Relaxed crystal structures

MnPd5Au2 (P4/mmm), relaxed in r2SCAN:
{"group": "P4/mmm", "cell": {"a": 3.954, "c": 7.949}, "sites": [["Mn", "1a", 0, 0, 0], ["Pd", "1c", 0.5, 0.5, 0], ["Pd", "4i", 0, 0.5, 0.2396], ["Au", "1b", 0, 0, 0.5], ["Au", "1d", 0.5, 0.5, 0.5]]}

LaPd5Au2 (P4/mmm), relaxed in r2SCAN:
{"group": "P4/mmm", "cell": {"a": 4.194, "c": 7.92}, "sites": [["La", "1a", 0, 0, 0], ["Pd", "1c", 0.5, 0.5, 0], ["Pd", "4i", 0, 0.5, 0.2612], ["Au", "1b", 0, 0, 0.5], ["Au", "1d", 0.5, 0.5, 0.5]]}

YPd5Au2 (P4/mmm), relaxed in r2SCAN:
{"group": "P4/mmm", "cell": {"a": 4.064, "c": 8.103}, "sites": [["Y", "1a", 0, 0, 0], ["Pd", "1c", 0.5, 0.5, 0], ["Pd", "4i", 0, 0.5, 0.2538], ["Au", "1b", 0, 0, 0.5], ["Au", "1d", 0.5, 0.5, 0.5]]}

YRhPd4Au2 (P4/mmm), relaxed in PBE:
{"group": "P4/mmm", "cell": {"a": 4.098, "c": 8.083}, "sites": [["Y", "1a", 0, 0, 0], ["Rh", "1c", 0.5, 0.5, 0], ["Pd", "4i", 0, 0.5, 0.2515], ["Au", "1b", 0, 0, 0.5], ["Au", "1d", 0.5, 0.5, 0.5]]}

Pd5Au2Tl (P4/mmm), relaxed in r2SCAN:
{"group": "P4/mmm", "cell": {"a": 4.201, "c": 7.421}, "sites": [["Tl", "1a", 0, 0, 0], ["Pd", "1c", 0.5, 0.5, 0], ["Pd", "4i", 0, 0.5, 0.2503], ["Au", "1b", 0, 0, 0.5], ["Au", "1d", 0.5, 0.5, 0.5]]}

Pd5Au2Tl (P4/mmm), relaxed in PBE:
{"group": "P4/mmm", "cell": {"a": 4.226, "c": 7.53}, "sites": [["Tl", "1a", 0, 0, 0], ["Pd", "1c", 0.5, 0.5, 0], ["Pd", "4i", 0, 0.5, 0.2509], ["Au", "1b", 0, 0, 0.5], ["Au", "1d", 0.5, 0.5, 0.5]]}

Pd4Au3Hg (Im-3m), relaxed in PBE:
{"group": "Im-3m", "cell": {"a": 6.478}, "sites": [["Hg", "2a", 0, 0, 0], ["Au", "6b", 0, 0.5, 0.5], ["Pd", "8c", 0.25, 0.25, 0.25]]}

Pd5Au2Hg (I4/mmm), relaxed in PBE:
{"group": "I4/mmm", "cell": {"a": 6.463, "c": 6.391}, "sites": [["Hg", "2a", 0, 0, 0], ["Pd", "2b", 0, 0, 0.5], ["Au", "4c", 0, 0.5, 0], ["Pd", "8f", 0.25, 0.25, 0.25]]}

Pd2AuHg (Fm-3m), relaxed in PBE:
{"group": "Fm-3m", "cell": {"a": 6.518}, "sites": [["Hg", "4a", 0, 0, 0], ["Au", "4b", 0.5, 0.5, 0.5], ["Pd", "8c", 0.25, 0.25, 0.25]]}

Pd4Au3Hg (Im-3m), relaxed in r2SCAN:
{"group": "Im-3m", "cell": {"a": 6.423}, "sites": [["Hg", "2a", 0, 0, 0], ["Au", "6b", 0, 0.5, 0.5], ["Pd", "8c", 0.25, 0.25, 0.25]]}
